Relaxed point defects in Cs5Bi4 (C2/m)

Each is one defect in a periodic cell, named by the atoms that it adds and removes. Nearby atoms may have rearranged, and its site needn't be the most stable one. Unless it was free, the lattice is the bulk crystal's, which may come from another functional.

One Bi vacancy (Bi23Cs30), relaxed in r2SCAN+rVV10:
53
Lattice="12.6209 0 -1.5782 0.6873 -9.6089 10.4623 25.2419 -19.2177 -3.1564" pbc="T T T"
Cs 25.297 -19.218 -2.985
Cs 34.121 -19.218 -2.706
Cs 19.241 -9.609 -2.092
Cs 27.62 -15.768 -1.754
Cs 21.479 -12.841 -1.022
Bi 24.008 -15.989 -0.792
Bi 34.317 -22.357 -0.522
Cs 15.103 -9.609 -0.309
Bi 28.548 -19.218 -0.184
Cs 14.999 -3.45 -0.176
Bi 17.797 -12.786 0.053
Bi 17.797 -6.432 0.053
Cs 8.858 -6.376 0.556
Bi 11.432 -9.609 0.787
Bi 11.387 -3.229 0.786
Cs 30.774 -22.499 0.964
Bi 21.696 -16.079 1.056
Cs 24.641 -19.218 1.541
Bi 15.609 -12.699 2.054
Bi 15.609 -6.519 2.054
Cs 26.763 -22.444 2.4
Cs 26.763 -15.991 2.4
Cs 18.153 -15.937 2.542
Cs 18.168 -9.609 2.54
Bi 9.152 -9.609 2.679
Bi 29.254 -19.218 2.762
Cs 11.83 -12.793 3.243
Cs 11.83 -6.424 3.243
Cs 20.359 -19.218 3.311
Cs 20.409 -12.799 3.259
Bi 23.023 -22.434 3.76
Bi 23.023 -16.001 3.76
Cs 14.121 -9.609 4.174
Cs 36.024 -25.654 4.396
Bi 27.03 -19.218 4.772
Bi 16.867 -12.781 4.807
Cs 7.788 -6.418 4.837
Bi 27.124 -25.624 5.003
Cs 29.704 -22.247 5.222
Bi 10.375 -9.609 5.444
Bi 20.827 -22.394 5.753
Bi 20.827 -16.041 5.753
Cs 23.364 -19.218 5.932
Cs 32.194 -25.441 6.374
Bi 4.246 -6.436 6.386
Bi 14.503 -12.811 6.581
Cs 17.083 -16.189 6.8
Cs 25.625 -22.379 7.051
Bi 8.06 -9.609 7.318
Cs 10.782 -12.782 7.552
Cs 13.004 -16.057 8.629
Cs 4.485 -9.609 8.729
Cs 6.952 -12.995 9.53

One interstitial H atom (Bi16Cs20H, net moment 0.7 μB), relaxed in r2SCAN+rVV10 with the lattice free:
37
Lattice="-0.0299 -12.7738 0.0079 7.0808 -6.3721 9.7288 1.4043 -25.5516 21.0006" pbc="T T T"
Cs 1.525 -15.961 5.655
Cs 1.53 -9.549 5.672
Bi 4.225 -6.354 6.208
Bi 4.26 -12.815 6.258
Bi 1.909 -12.763 8.069
Bi 1.974 -19.153 8.179
Cs 4.573 -9.648 8.373
Cs 4.459 -15.916 8.465
Cs 6.674 -19.221 9.575
Cs 0.86 -15.947 10.605
Cs 0.962 -22.331 10.665
Cs 3.345 -12.768 11.766
Cs 3.309 -19.154 11.888
Bi 5.921 -22.333 12.104
Bi 5.975 -15.937 12.1
Bi 3.654 -15.92 13.949
Bi 3.623 -22.399 13.994
Cs 6.322 -19.135 14.538
Cs 6.277 -25.494 14.597
Cs 2.245 -19.105 16.061
Cs 2.259 -25.499 16.154
Bi 4.856 -28.69 16.703
Bi 4.947 -22.234 16.738
Bi 2.565 -22.173 18.527
Bi 2.571 -28.723 18.587
Cs 5.348 -31.809 18.885
Cs 5.329 -25.537 18.893
H 2.842 -23.824 19.324
Cs 1.708 -31.868 21.273
Cs 3.958 -35.193 22.27
Cs 3.983 -28.612 22.277
Bi 6.597 -31.92 22.576
Bi 6.68 -25.501 22.593
Bi 4.403 -38.266 24.536
Bi 4.333 -31.917 24.483
Cs 6.994 -28.738 24.982
Cs 7.013 -35.072 25.062

One interstitial F atom (Bi32Cs40F), relaxed in r2SCAN+rVV10 with the lattice free:
73
Lattice="0 12.7231 0 5.5663 -6.3616 -11.2073 -25.6669 19.0847 2.8562" pbc="T T T"
Cs -0.679 3.197 -10.481
Cs -0.679 9.501 -10.481
Cs 2.009 6.349 -9.491
Cs 1.758 -0.013 -9.117
Cs -4.64 3.32 -8.545
Cs -4.64 9.378 -8.545
Bi -1.943 -0.013 -8.155
Bi -1.83 6.349 -8.127
Cs -19.476 12.71 -7.986
Cs -11.055 12.71 -7.755
Cs -11.066 6.349 -7.732
Bi -8.36 9.495 -7.471
Bi -8.36 15.926 -7.471
Bi 2.207 3.19 -6.994
Bi 2.207 9.507 -6.994
Cs -17.478 16.028 -7.001
Cs -17.478 22.115 -7.001
Bi -14.821 12.71 -6.765
Bi -14.714 19.072 -6.677
Bi -4.491 12.71 -6.648
Bi -4.092 6.349 -6.196
Bi -21.154 15.994 -5.956
Bi -21.154 22.149 -5.956
Cs -1.558 3.138 -5.704
Cs -1.558 9.56 -5.704
Bi -10.622 9.539 -5.567
Bi -10.622 15.881 -5.567
Cs -7.972 12.71 -5.081
Cs -7.959 6.349 -5.029
Cs 0.758 6.349 -4.88
Bi -17.031 12.71 -4.806
Cs 0.692 -0.013 -4.705
Bi -16.945 19.072 -4.731
Cs -14.345 9.55 -4.268
Cs -14.345 15.871 -4.268
Cs -5.738 9.449 -4.139
Cs -5.738 15.972 -4.139
Bi -3.42 12.71 -3.872
Cs -20.778 25.433 -3.571
Cs -20.739 19.072 -3.515
Bi -2.897 6.349 -3.445
Cs -12.073 12.71 -3.449
Cs -12.091 19.072 -3.408
Bi -9.413 9.526 -2.809
Bi -9.413 15.895 -2.809
Cs -18.46 15.889 -2.667
Cs -18.46 22.255 -2.667
Bi -15.776 12.71 -2.083
Bi -15.716 19.072 -2.007
Bi -5.631 12.71 -1.897
Bi -5.179 6.349 -1.607
Bi -22.203 15.873 -1.422
Bi -22.203 22.27 -1.422
Cs -2.412 2.609 -1.309
Cs -2.412 10.088 -1.309
Bi -11.736 9.525 -0.98
Bi -11.736 15.895 -0.98
Cs -8.978 6.349 -0.615
Cs -9.103 12.71 -0.552
F -1.878 12.71 -0.487
Cs -0.486 6.349 -0.36
Bi -18.081 19.072 -0.218
Bi -18.073 25.433 -0.211
Cs -15.453 15.915 0.113
Cs -15.453 22.229 0.113
Bi -24.437 22.274 0.503
Bi -24.437 28.593 0.503
Cs -21.795 19.072 0.748
Cs -21.843 25.433 0.84
Cs -13.148 12.71 1.14
Cs -12.804 19.072 1.409
Cs -19.302 15.886 2.087
Cs -19.302 22.257 2.087

One interstitial C atom (Bi32CCs40, net moment 0.4 μB), relaxed in r2SCAN+rVV10 with the lattice free:
73
Lattice="0 12.7585 0 5.6533 -6.3792 -11.2398 -25.5136 19.1376 3.1042" pbc="T T T"
Cs 5.467 0.025 -11.182
Cs 5.467 6.349 -11.182
Cs -0.232 3.187 -10.12
Cs -7.006 6.381 -9.666
Cs -7.006 12.751 -9.666
Cs 1.815 -0.114 -9.04
Cs 1.815 6.488 -9.04
Bi 4.364 3.187 -8.908
Cs -4.498 3.187 -8.448
Cs -4.551 9.566 -8.314
Bi -1.898 -0.022 -8.087
Bi -1.898 6.396 -8.087
Cs -10.893 12.846 -7.688
Cs -10.893 19.045 -7.688
Bi -8.261 9.566 -7.343
Bi -8.171 15.945 -7.314
Cs -17.227 15.945 -7.121
Bi 2.188 3.187 -6.874
Cs -17.294 22.325 -6.871
Bi 2.409 9.566 -6.787
Bi -14.518 12.74 -6.547
Bi -14.518 19.151 -6.547
Bi -4.164 6.378 -6.181
Bi -4.164 12.755 -6.181
Cs -1.562 3.187 -5.721
Bi -20.953 15.945 -5.725
Bi -10.658 9.566 -5.618
Cs -1.429 9.566 -5.643
Bi -10.438 15.945 -5.405
Cs -7.867 6.395 -4.881
Cs -7.867 12.738 -4.881
Bi -16.884 12.807 -4.785
Bi -16.884 19.084 -4.785
Cs 0.858 0.086 -4.741
Cs 0.858 6.288 -4.741
Cs -14.218 15.945 -4.178
Cs -14.193 9.566 -4.123
Cs -5.585 15.945 -4.062
Cs -5.617 9.566 -4.01
Bi -2.903 6.324 -3.451
Bi -2.903 12.808 -3.451
Cs -11.969 12.797 -3.276
Cs -11.969 19.094 -3.276
Cs -20.535 19.172 -3.33
Cs -20.535 25.477 -3.33
Bi -9.459 9.566 -2.865
Bi -9.208 15.945 -2.661
Cs -18.153 22.325 -2.695
Cs -18.371 15.945 -2.554
Bi 1.142 9.566 -2.376
Bi 0.664 3.187 -2.222
Bi -15.705 12.778 -2.007
Bi -15.705 19.113 -2.007
Bi -5.191 6.409 -1.567
Bi -5.191 12.724 -1.567
Cs -2.53 9.566 -1.369
Bi -21.632 22.325 -1.228
Cs -2.815 3.187 -1.095
Bi -11.666 9.566 -0.877
Bi -21.924 15.945 -0.937
Bi -11.486 15.945 -0.781
Cs -8.895 6.532 -0.559
Cs -8.895 12.6 -0.559
Bi -17.974 19.134 -0.114
Bi -17.974 25.515 -0.114
Cs -15.271 15.945 0.185
Cs -15.339 22.325 0.24
Cs -6.773 15.945 0.552
C -22.667 22.325 0.678
Cs -21.74 19.189 1.12
Cs -21.74 25.46 1.12
Cs -19.336 22.325 2.059
Cs -19.054 15.945 2.284

One interstitial N atom (Bi32Cs40N, net moment 0.7 μB), relaxed in r2SCAN+rVV10 with the lattice free:
73
Lattice="0.0419 -12.7926 -0.0448 -5.5974 -6.3386 11.2183 -25.4548 -19.0947 2.9601" pbc="T T T"
Cs -12.439 -19.133 1.622
Cs -3.714 -12.96 1.824
Cs -3.873 -6.509 2.417
Cs -18.653 -22.289 2.513
Cs -10.149 -15.792 2.766
Cs -10.143 -9.622 2.857
Bi -7.365 -12.735 3.126
Bi -7.642 -6.318 3.052
Cs -25.024 -19.123 3.2
Cs -16.465 -18.99 3.5
Cs -16.515 -12.797 3.575
Bi -13.872 -22.33 3.77
Bi -3.374 -9.932 3.844
Bi -13.799 -15.893 3.86
Cs -22.756 -28.613 4.276
Cs -22.827 -22.372 4.262
Bi -3.316 -15.931 4.259
Bi -20.216 -19.095 4.526
Bi -20.136 -25.481 4.573
Bi -9.888 -19.069 4.864
Bi -26.419 -28.792 5.144
Bi -9.618 -12.707 5.062
N -3.411 -8.152 5.105
Bi -26.57 -22.32 5.331
Cs -7.108 -15.968 5.509
Cs -6.826 -9.423 5.528
Bi -16.127 -22.278 5.68
Bi -16.059 -15.875 5.781
Cs -13.471 -19.131 6.287
Cs -13.438 -12.706 6.294
Cs -4.889 -12.841 6.404
Bi -22.43 -25.493 6.455
Bi -22.455 -19.09 6.458
Cs -4.939 -6.198 6.554
Cs -19.792 -15.909 7.03
Cs -11.171 -22.356 7.084
Cs -19.804 -22.283 7.05
Cs -11.196 -15.9 7.126
Bi -8.663 -19.189 7.597
Cs -26.067 -31.933 7.718
Cs -26.243 -25.546 7.714
Cs -17.538 -19.099 7.846
Bi -8.439 -12.735 7.82
Cs -17.542 -25.503 7.865
Bi -14.893 -22.312 8.421
Bi -14.833 -15.979 8.517
Cs -23.898 -28.684 8.571
Cs -23.911 -22.326 8.591
Bi -4.484 -9.54 8.914
Bi -21.227 -25.472 9.197
Bi -21.232 -19.11 9.208
Bi -10.935 -19.145 9.498
Bi -27.971 -28.482 9.682
Bi -10.73 -12.748 9.682
Cs -8.118 -16.071 9.86
Cs -8.207 -9.455 9.932
Bi -27.557 -22.184 9.993
Bi -17.18 -22.303 10.31
Bi -17.145 -15.905 10.361
Cs -14.533 -12.704 10.582
Cs -14.564 -19.16 10.7
Bi -23.558 -25.516 11.032
Bi -23.473 -31.836 11.053
Cs -5.872 -12.744 11.085
Cs -20.821 -28.622 11.301
Cs -20.905 -22.342 11.411
Cs -12.132 -15.923 11.775
Bi -29.742 -34.972 11.891
Cs -11.998 -22.379 11.861
Cs -27.209 -31.63 12.068
Cs -27.196 -25.51 12.052
Cs -18.606 -19.075 12.471
Cs -24.975 -22.215 13.2

One interstitial P atom (Bi32Cs40P, net moment 0.8 μB), relaxed in r2SCAN+rVV10 with the lattice free:
73
Lattice="0.0353 -12.7754 -0.0008 -5.5387 -6.3777 11.1801 -25.6684 -19.0661 2.7789" pbc="T T T"
Cs -6.002 -9.397 1.017
Cs -12.379 -19.092 1.695
Cs -4.326 -5.358 1.876
Cs -19.092 -15.883 2.095
Cs -3.824 -13.065 2.054
Cs -18.891 -22.278 2.315
P -2.684 -8.183 2.263
Cs -10.225 -9.646 2.697
Cs -10.269 -15.796 2.86
Bi -7.738 -6.33 3.004
Cs -25.748 -25.54 3.122
Bi -7.454 -12.76 3.077
Cs -16.551 -19.067 3.338
Cs -16.593 -25.476 3.489
Bi -13.954 -22.289 3.693
Bi -13.977 -15.901 3.717
Cs -22.814 -28.732 3.974
Cs -23.024 -22.199 4.022
Bi -3.279 -9.91 4.163
Bi -20.295 -25.455 4.444
Bi -20.234 -19.09 4.489
Bi -3.025 -15.891 4.596
Bi -9.891 -19.115 4.981
Bi -9.716 -12.679 5.002
Bi -26.49 -29.137 5.223
Bi -26.659 -22.155 5.239
Cs -7.113 -15.978 5.504
Bi -16.33 -15.896 5.51
Cs -7.154 -9.531 5.519
Bi -16.243 -22.227 5.573
Bi -22.714 -25.49 6.146
Cs -13.539 -12.714 6.121
Cs -13.586 -19.087 6.204
Bi -22.594 -19.059 6.28
Cs -4.69 -6.402 6.282
Cs -4.825 -12.826 6.502
Cs -19.959 -22.286 6.894
Cs -19.952 -15.874 6.898
Cs -11.22 -22.289 7.043
Cs -11.249 -15.934 7.158
Cs -26.372 -25.569 7.485
Bi -8.527 -19.138 7.651
Bi -8.533 -12.814 7.739
Cs -26.101 -31.923 7.849
Cs -17.653 -25.439 7.794
Cs -17.646 -19.111 7.761
Bi -15.083 -15.913 8.222
Bi -14.957 -22.294 8.275
Cs -24.086 -22.342 8.468
Cs -23.999 -28.662 8.556
Bi -4.483 -9.595 8.748
Bi -21.497 -25.465 8.895
Bi -4.452 -16.018 8.85
Bi -21.37 -19.102 9.032
Bi -10.942 -12.689 9.437
Bi -10.76 -19.136 9.599
Bi -27.777 -28.585 9.705
Cs -8.152 -9.632 9.863
Cs -8.134 -15.906 10.044
Bi -27.597 -22.271 10.137
Bi -17.307 -15.875 10.189
Bi -17.097 -22.267 10.319
Cs -14.585 -12.853 10.45
Cs -14.564 -18.882 10.565
Cs -5.843 -19.267 10.796
Bi -23.677 -25.476 10.902
Bi -23.5 -31.866 11.037
Cs -20.917 -28.534 11.183
Cs -20.911 -22.409 11.176
Cs -12.717 -22.219 11.386
Cs -27.395 -31.688 12.005
Cs -27.379 -25.587 12.035
Cs -18.777 -19.09 12.264

One interstitial B atom (BBi32Cs40, net moment 1.4 μB), relaxed in r2SCAN+rVV10 with the lattice free:
73
Lattice="0 12.8184 0 5.5888 -6.4092 -11.1799 -25.442 19.2276 3.0212" pbc="T T T"
Cs 5.558 0.052 -11.122
Cs 5.558 6.354 -11.122
Cs -0.776 3.203 -10.362
Cs 1.784 0.038 -9.135
Cs 1.784 6.368 -9.135
Cs -13.165 9.612 -8.673
Cs -13.1 16.021 -8.62
Cs -4.624 3.203 -8.355
Cs -4.62 9.612 -8.361
Bi -1.968 -0.009 -8.108
Bi -1.968 6.414 -8.108
Cs -10.892 6.398 -7.585
Cs -10.892 12.827 -7.585
Bi -8.342 9.612 -7.36
Bi -8.316 16.021 -7.341
Bi 2.088 9.612 -7.118
Cs -17.226 16.021 -7.145
Bi 1.947 3.203 -6.986
Cs -17.338 22.431 -6.856
Bi -14.631 12.806 -6.561
Bi -14.631 19.237 -6.561
Bi -4.197 6.438 -6.167
Bi -4.197 12.787 -6.167
Bi -20.918 16.021 -5.774
Cs -1.606 3.203 -5.691
Cs -1.581 9.612 -5.65
Bi -21.026 22.431 -5.728
Bi -10.586 9.612 -5.43
Bi -10.548 16.021 -5.39
Cs 0.655 -0.075 -4.881
Cs -7.9 6.408 -4.868
Cs 0.655 6.481 -4.881
Cs -7.9 12.816 -4.868
Bi -16.976 12.902 -4.753
Bi -16.976 19.14 -4.753
Cs -14.28 9.612 -4.128
Cs -14.304 16.021 -4.132
Cs -5.637 9.612 -4.032
Cs -5.638 16.021 -4.05
Bi -2.94 6.361 -3.426
Bi -2.94 12.863 -3.427
Cs -12 12.826 -3.292
Cs -12 19.217 -3.292
Cs -20.709 19.345 -3.242
Cs -20.709 25.516 -3.242
Bi 1.215 3.203 -2.721
Bi -9.323 9.612 -2.711
Bi -9.286 16.021 -2.669
Cs -18.233 22.431 -2.655
Cs -18.419 16.021 -2.541
Bi 0.996 9.612 -2.397
Bi -15.721 12.799 -2.014
Bi -15.721 19.244 -2.014
B -22.982 22.431 -1.758
Bi -5.267 6.392 -1.595
Bi -5.267 12.833 -1.595
Cs -2.638 9.612 -1.282
Bi -22.2 16.021 -1.324
Cs -2.595 3.203 -1.246
Bi -11.624 9.612 -0.855
Bi -11.62 16.021 -0.855
Cs -8.968 12.796 -0.559
Cs -8.968 19.246 -0.559
Bi -21.216 22.431 -0.33
Bi -17.959 19.258 -0.083
Bi -17.959 25.603 -0.083
Cs -15.304 16.021 0.121
Cs -15.302 22.431 0.158
Cs -6.473 16.021 0.731
Cs -21.653 18.993 1.01
Cs -21.653 25.868 1.01
Cs -12.781 12.819 1.47
Cs -12.781 19.223 1.47
